Relaxed structures from a DFT study of interstitial H near the interface of monoclinic HfO2(001) on amorphous SiO2

They can include metastable forms and reference structures, such as a clean host or a free molecule. Learned potentials proposed many of the starting structures, and made any amorphous part.

A periodic cell (HHf100O356Si78, charge -1), relaxed in HSE06:
535
Lattice="11.5873 11.5557 0 -11.3424 11.5557 0 0 0 26.6217" pbc="T T T"
O -0.972 1.835 0.107
O 0.522 4.084 0.056
O 2.871 8.643 0.093
O 7.936 8.839 0.106
O -3.537 8.857 0.116
O -8.022 11.322 0.095
O 3.443 11.319 0.093
O -0.862 13.391 0.105
O 0.635 15.635 0.054
O 2.993 20.193 0.096
O 1.167 6.739 0.202
O 1.294 18.283 0.222
O -5.198 15.712 0.305
O 6.261 15.694 0.305
O 0.581 9.314 0.507
O -8.575 13.853 0.512
O 2.889 13.85 0.508
O -1.711 16.855 0.532
O 0.706 20.861 0.511
O -1.82 5.289 0.558
O -3.901 11.823 0.622
O 7.577 11.824 0.617
Hf -5.792 11.417 0.696
Hf 5.688 11.413 0.675
O -6.021 7.012 0.77
O 5.446 7.023 0.764
Hf 3.537 6.787 0.954
Hf -1.475 9.024 0.973
Hf 3.657 18.335 0.967
Hf -1.35 20.577 0.978
Hf 0.777 2.24 1.228
Hf -3.728 4.496 1.244
Hf 0.892 13.791 1.222
Hf -3.599 16.053 1.247
Hf -2.234 12.355 1.409
Hf 9.241 12.357 1.413
Hf 4.835 14.742 1.387
Hf -6.624 14.755 1.395
Hf 0.13 5.592 1.593
Hf -9.065 10.102 1.555
Hf 2.402 10.101 1.557
Hf 0.243 17.142 1.592
Hf -4.652 7.996 1.68
Hf 6.815 7.999 1.68
O 3.609 4.905 1.757
O -10.154 11.876 1.779
O 1.311 11.875 1.776
O -3.039 14.254 1.812
O 8.43 14.256 1.814
O 3.73 16.452 1.76
O -5.623 9.733 1.885
O 5.85 9.741 1.883
O -0.836 7.362 2.001
O -0.718 18.914 2.004
O -1.346 10.701 2.392
O 10.121 10.699 2.397
O -5.878 13.012 2.364
O 5.588 13.006 2.353
O 0.908 3.782 2.547
O -3.725 6.172 2.466
O 1.025 15.334 2.542
O -3.603 17.731 2.461
O -8.184 8.363 2.571
O 3.285 8.364 2.568
O -0.648 1.755 2.743
O -2.853 8.677 2.699
O 8.612 8.677 2.718
O -0.529 13.308 2.733
O 1.685 6.279 2.815
O -7.611 10.971 2.779
O 3.85 10.967 2.786
O -5.046 15.583 2.824
O 6.42 15.581 2.825
O 1.802 17.831 2.818
O -1.129 5.128 3.241
O -7.801 14.417 3.229
O 3.664 14.411 3.226
O -1.019 16.682 3.232
O 1.242 9.743 3.266
O -3.204 12.128 3.282
O 8.265 12.127 3.285
O 1.366 21.301 3.269
O -5.574 7.593 3.497
O 5.889 7.593 3.493
Hf 2.619 4.626 3.701
Hf -1.976 6.98 3.702
Hf -6.631 9.358 3.749
Hf 4.837 9.36 3.75
Hf -11.129 11.567 3.658
Hf 0.335 11.566 3.651
Hf -4.199 13.86 3.692
Hf 7.27 13.863 3.695
Hf 2.743 16.177 3.696
Hf -1.851 18.536 3.713
Hf -7.374 12.617 4.035
Hf 4.094 12.614 4.034
Hf 1.773 7.939 4.134
Hf -2.803 10.306 4.091
Hf 8.664 10.312 4.103
Hf 1.89 19.494 4.134
Hf -0.609 3.365 4.169
Hf -5.152 5.694 4.183
Hf -0.487 14.915 4.159
Hf -5.028 17.254 4.179
O -4.815 10.051 4.446
O -9.407 12.354 4.409
O 2.058 12.356 4.403
O -2.611 3.051 4.516
O 4.322 5.396 4.478
O 6.655 10.044 4.456
O -2.488 14.604 4.507
O 4.44 16.956 4.471
O -0.236 7.562 4.555
O -0.118 19.125 4.563
O -0.922 10.562 5.033
O 10.544 10.568 5.043
O -5.481 12.885 5.033
O 5.987 12.886 5.032
O 1.308 3.648 5.104
O -3.245 5.941 5.125
O 1.429 15.203 5.098
O -3.126 17.501 5.112
O -7.822 8.262 5.159
O 3.649 8.258 5.157
O -0.309 1.478 5.339
O -2.523 8.398 5.315
O -7.088 10.733 5.345
O 4.384 10.731 5.347
O -0.188 13.033 5.321
O 2.071 6.085 5.41
O -4.735 15.346 5.383
O 6.73 15.347 5.388
O 2.189 17.644 5.407
O -2.387 19.954 5.368
O 1.368 8.985 5.908
O -3.182 11.307 5.917
O 8.283 11.309 5.926
O -7.745 13.608 5.901
O 3.722 13.612 5.899
O -0.843 15.955 5.948
O 1.487 20.539 5.914
O -0.964 4.393 5.967
O -5.515 6.594 6.046
O 5.959 6.599 6.048
Hf 1.597 1.748 6.29
Hf -0.621 8.643 6.309
Hf -5.181 10.973 6.292
Hf 6.283 10.973 6.302
Hf 1.718 13.309 6.276
Hf -2.86 15.629 6.348
Hf -0.489 20.193 6.341
Hf -2.984 4.074 6.364
Hf 3.931 6.36 6.382
Hf 4.051 17.924 6.376
Hf -8.356 9.664 6.748
Hf 3.111 9.655 6.747
Hf -1.439 11.994 6.712
Hf 10.026 11.991 6.718
Hf -6.022 14.317 6.724
Hf 5.444 14.319 6.725
Hf 0.781 5.073 6.8
Hf -3.762 7.362 6.78
Hf 0.895 16.639 6.785
Hf -3.644 18.918 6.793
O -9.328 11.454 7.038
O 2.156 11.458 7.02
O 4.375 4.538 7.141
O -4.761 9.13 7.08
O 6.716 9.135 7.098
O -2.354 13.821 7.135
O 9.096 13.807 7.136
O 4.482 16.095 7.129
O -0.121 6.883 7.229
O -0.025 18.43 7.229
O -0.573 10.293 7.618
O -0.464 21.848 7.639
O 1.659 3.356 7.709
O -5.124 12.613 7.654
O 6.334 12.616 7.656
O 1.775 14.929 7.705
O -2.878 5.671 7.792
O -7.462 7.967 7.765
O 4.01 7.96 7.764
O -2.768 17.226 7.761
O 0.107 1.3 7.949
O -2.122 8.226 7.901
O -6.675 10.527 7.927
O 4.79 10.527 7.932
O 0.239 12.867 7.917
O 2.462 5.91 8.032
O -4.315 15.192 7.99
O 7.15 15.201 7.998
O 2.572 17.485 8.03
O -1.987 19.762 8.029
O 2.019 9.309 8.503
O -2.498 11.673 8.508
O 8.957 11.658 8.524
O -7.054 13.989 8.537
O 4.408 13.999 8.542
O 2.131 20.864 8.501
O -0.292 4.717 8.625
O -0.195 16.283 8.6
O 6.674 7.045 8.676
O -4.786 7.054 8.671
Hf 1.115 11.134 8.845
Hf -5.787 8.819 8.939
Hf 5.662 8.812 8.948
Hf -10.371 11.12 8.875
Hf -3.42 13.437 8.903
Hf 8.036 13.455 8.91
Hf 3.328 4.211 8.986
Hf -1.214 6.563 9.027
Hf 3.454 15.78 8.971
Hf -1.112 18.084 9.065
Hf -2.064 9.813 9.32
Hf -6.62 12.154 9.289
Hf 4.824 12.159 9.295
Hf 0.167 2.904 9.377
Hf 9.373 9.846 9.357
Hf 0.299 14.479 9.358
Hf -4.244 16.773 9.44
Hf -4.35 5.247 9.485
Hf 2.5 7.545 9.471
Hf 2.62 19.118 9.455
O 7.388 9.547 9.721
O -4.064 9.559 9.709
O -8.623 11.809 9.66
O 2.838 11.821 9.668
O 5.221 16.47 9.841
O -1.826 2.472 9.876
O 0.569 7.061 9.937
O -1.682 13.955 9.906
O -6.235 16.442 9.86
O 0.652 18.67 9.915
O -0.194 10.231 10.168
O -4.732 12.406 10.246
O 6.716 12.416 10.249
O -0.085 21.686 10.193
O 2.022 3.187 10.302
O 2.152 14.77 10.299
O 4.456 7.733 10.396
O -7.029 7.751 10.384
O -1.675 8.059 10.419
O -2.373 16.939 10.379
O 0.472 0.989 10.54
O -2.464 5.425 10.469
O -6.306 10.233 10.516
O 5.134 10.229 10.518
O 0.631 12.63 10.48
O -3.988 14.854 10.53
O 7.465 14.869 10.531
O 2.856 5.6 10.639
O 2.959 17.18 10.624
O -1.651 19.471 10.733
O 2.144 8.793 11.101
O 8.969 10.935 11.136
O -7.009 13.173 11.059
O 4.447 13.176 11.079
O 2.241 20.399 11.102
O -2.457 10.896 11.159
O -0.088 15.459 11.233
O -0.202 3.845 11.283
O -4.752 6.075 11.506
Hf -9.011 12.769 11.517
O -4.616 17.675 11.52
Hf -2.234 3.677 11.588
Hf 4.703 5.909 11.637
Hf 0.069 8.315 11.641
Hf -4.354 10.398 11.624
Hf 7.051 10.467 11.597
Hf 2.44 12.762 11.555
Hf -2.127 15.206 11.583
Hf 4.849 17.492 11.618
Hf -0.706 11.715 11.707
Hf 0.241 19.809 11.706
Hf 10.758 11.529 11.822
Hf -5.198 13.74 11.792
Hf 6.255 13.773 11.789
Hf 3.852 9.434 11.92
Hf -7.6 9.477 11.894
Hf 1.684 16.162 12.02
Hf 1.513 4.601 12.078
O 3.016 11.116 12.324
O -3.924 8.695 12.393
O 7.51 8.765 12.374
O -8.428 11.149 12.352
Hf -2.934 18.602 12.394
O -6.306 15.41 12.488
O 5.139 15.426 12.479
O 1.363 6.772 12.596
Hf -3.003 6.964 12.623
O 1.59 18.436 12.566
O -0.139 10.096 12.67
O 9.723 13.145 12.743
O -0.324 21.39 12.708
O 2.578 2.862 12.815
O -1.7 13.27 12.786
O 2.673 14.466 12.842
O -1.184 7.513 12.899
O -4.1 12.219 12.869
O 7.297 12.243 12.87
O -7.455 7.721 12.998
O 3.944 7.651 12.989
O -3.738 14.633 13.044
O 7.764 14.645 13.04
O -5.99 10.5 13.09
O 5.459 10.507 13.078
O -10.654 12.203 13.148
O 0.818 12.236 13.064
O -2.003 16.515 13.088
O -1.875 4.836 13.232
O 3.282 5.34 13.25
O -0.851 18.63 13.176
O 3.413 16.955 13.26
Si -7.334 14.668 13.53
Si 4.127 14.684 13.536
Si 2.654 6.811 13.584
O -6.528 13.158 13.59
O 4.903 13.175 13.6
Si -3.088 13.274 13.641
Si 8.366 13.254 13.629
O 0.593 16.339 13.64
Si 2.845 18.444 13.58
O 0.662 4.507 13.844
Si -0.756 17.139 13.933
O 1.632 9.51 14.139
Si 0.671 10.927 14.105
Si -6.295 11.612 14.227
Si 5.127 11.612 14.215
O 1.724 21.372 14.269
Si -0.826 4.292 14.389
O -3.236 18.517 14.386
O -3.462 6.738 14.514
Si -10.642 11.275 14.46
H -1.087 2.863 14.585
O -0.797 10.747 14.903
O 3.86 11.067 14.986
O 4.054 15.124 15.043
O 2.316 7.217 15.111
O 10.786 11.011 15.059
O -7.532 11.085 15.082
O -7.445 15.039 15.057
O 2.424 18.955 15.06
O -3.133 13.249 15.264
O 8.281 13.196 15.251
O -5.183 11.795 15.373
O 6.205 11.781 15.396
Si 1.636 8.637 15.515
O 1.427 11.645 15.46
O -0.935 16.917 15.533
Si 1.741 20.348 15.536
O 8.965 9.129 15.639
O -2.481 8.865 15.742
O -9.837 11.95 15.718
Si -3.087 19.218 15.809
O -0.978 4.891 15.873
Si -3.227 7.438 15.928
O 0.112 8.522 16.014
Si -1.091 9.623 16.014
O 0.2 20.201 15.982
Si -0.97 21.34 16.042
Si 2.745 11.047 16.135
Si -4.438 12.934 16.223
Si 6.984 12.908 16.228
Si -8.567 11.122 16.301
O -5.343 14.274 16.446
O 6.793 7.809 16.458
O 6.108 14.266 16.454
Si -6.743 15.108 16.493
Si 4.725 15.126 16.495
O -4.671 7.691 16.58
O 2.508 9.491 16.585
O -8.989 9.586 16.668
O 4.759 5.126 16.794
O 4.918 16.686 16.848
O -2.256 18.448 17
O -2.447 6.578 17.073
Si -1.054 17.376 17.074
Si -1.199 5.591 17.285
O 3.295 11.869 17.405
O -1.155 10.313 17.465
O 10.311 10.37 17.531
O -7.809 14.489 17.528
O 3.613 14.5 17.469
O -7.967 11.855 17.594
O 0.346 18.037 17.55
O 0.116 6.423 17.719
O 4.579 7.668 17.682
O -4.113 12.313 17.678
O 7.322 12.298 17.687
O -6.89 7.687 17.756
Si 6.084 8.282 17.809
Si -5.378 8.291 17.872
O -5.14 9.879 17.853
O 6.33 9.867 17.895
Si 4.196 6.111 17.953
Si 4.369 17.669 18.012
O 2.624 5.937 18.192
O -1.324 16.227 18.23
O 2.798 17.484 18.236
Si 3.115 13.206 18.278
Si -8.265 13.227 18.405
O -1.432 4.532 18.516
Si -4.4 11.056 18.684
Si 7.052 11.055 18.718
O 1.568 13.328 18.693
O 1.512 1.725 18.778
Si 1.347 17.864 18.799
Si 1.219 6.303 18.879
Si -1.365 10.555 19.028
Si 10.102 10.605 19.098
O 6.655 7.672 19.213
O 4.99 5.622 19.272
O -4.808 7.755 19.305
O -2.964 10.639 19.317
O 5.197 17.2 19.318
O 8.499 10.686 19.366
O -0.602 11.908 19.445
O 10.885 11.948 19.522
O 4.075 13.146 19.56
O 1.432 19.227 19.639
O 1.368 7.693 19.665
O -7.343 13.24 19.714
Si -0.648 15.916 19.703
O 0.772 16.691 19.747
Si 0.481 13.023 19.85
O 0.715 5.158 19.91
O -0.688 9.358 19.891
O -5.454 11.374 19.862
O 5.989 11.354 19.897
O -0.56 20.951 19.938
Si 0.442 1.436 19.964
Si -0.677 4.327 19.951
O -0.384 14.365 20.024
Si 6.141 6.408 20.072
Si -5.268 6.455 20.14
O -0.337 2.797 20.285
O -3.964 16.985 20.345
O -3.994 5.517 20.413
Si 0.746 8.907 20.496
O -9.584 10.051 20.477
O 1.831 10.118 20.455
Si 0.868 20.439 20.51
Si 4.929 12.318 20.633
Si -6.472 12.304 20.689
O -1.553 16.423 20.948
O -1.608 4.834 21.172
O 1.305 12.553 21.187
O -10.07 12.466 21.266
O 5.9 13.327 21.426
O 5.458 6.805 21.495
O 3.802 11.554 21.548
O -5.478 13.252 21.524
O -5.978 6.838 21.554
Si -9.18 11.146 21.614
Si 2.199 11.239 21.577
O -7.58 11.466 21.561
Si -3.017 16.559 21.578
Si -3.118 5.01 21.671
O -6.119 15.733 21.997
O 5.328 15.777 22.006
O 0.548 8.485 22.052
O 0.672 20.003 22.061
O -3.591 15.141 22.177
O 7.837 15.14 22.183
Si -5.092 14.543 22.387
Si 6.328 14.555 22.355
Si 5.026 5.682 22.575
Si 5.143 17.267 22.613
O -3.056 17.74 22.709
O -3.183 6.167 22.82
O -9.659 10.515 23.047
O 1.714 10.614 23.015
O 3.532 5.814 23.105
O 3.643 17.399 23.126
Si 0.745 9.34 23.406
Si 0.896 20.846 23.42
O -5.502 5.817 23.923
O -0.692 9.818 23.945
O -5.299 14.024 23.915
O 6.126 13.977 23.862
O -5.352 17.377 23.865
Si -3.964 18.155 24.003
O -0.521 21.382 23.954
Si -4.116 6.593 24.084
O -4.393 8.158 24.302
O 7.098 8.161 24.259
O -1.231 12.253 24.332
O 10.248 12.253 24.335
O -0.223 2.975 24.421
O 1.673 4.714 24.364
O -0.118 14.529 24.419
O 1.807 16.23 24.362
O -3.194 10.393 24.485
O 8.305 10.378 24.48
Si 3.194 5.176 24.563
O 1.332 8.418 24.595
O -7.824 12.976 24.591
O 3.615 12.969 24.585
Si 3.316 16.721 24.57
O 1.449 19.906 24.606
O -0.812 5.471 24.774
Si -1.67 10.759 24.796
Si 9.824 10.754 24.799
O -0.655 17.043 24.761
Si -6.556 13.983 24.905
Si 4.894 13.964 24.884
O -7.239 15.434 24.924
O 4.237 15.426 24.908
Si 0.308 4.358 25.073
Si 0.434 15.905 25.069
Si -0.374 1.605 25.212
Si -0.266 13.158 25.211
Si -4.207 9.425 25.31
Si 7.28 9.41 25.291
O -3.211 17.583 25.322
O -3.372 6.026 25.416
O 3.443 6.215 25.713
O -5.531 10.221 25.72
O 5.958 10.211 25.704
O -10.22 12.616 25.673
O 1.231 12.618 25.681
O 3.555 17.745 25.734
Si -1.803 6.202 25.813
Si -1.667 17.767 25.785
O -1.345 7.71 26.014
Si -8.588 12.645 25.985
Si 2.866 12.639 25.985
O -1.207 19.271 26.01
Si 1.374 8.22 26.193
Si 1.496 19.759 26.206
O -1.505 10.76 26.411
O 9.974 10.757 26.415
O -6.152 13.389 26.376
O 5.311 13.375 26.354
